Relaxed crystal structures

Nb2In7N (P-3m1), relaxed in r2SCAN:
{"group": "P-3m1", "cell": {"a": 3.227, "c": 24.188}, "sites": [["N", "1a", 0, 0, 0], ["Nb", "2d", "1/3", "2/3", 0.0468], ["In", "2d", "1/3", "2/3", 0.8548], ["In", "2d", "1/3", "2/3", 0.7347], ["In", "2d", "1/3", "2/3", 0.3793], ["In", "1b", 0, 0, 0.5]]}

Nb2In7N (R-3m), relaxed in PBEsol:
{"group": "R-3m", "cell": {"a": 3.183, "c": 72.944}, "sites": [["N", "3a", 0, 0, 0], ["Nb", "6c", 0, 0, 0.3489], ["In", "6c", 0, 0, 0.2851], ["In", "6c", 0, 0, 0.2455], ["In", "6c", 0, 0, 0.2044], ["In", "3b", 0, 0, 0.5]]}
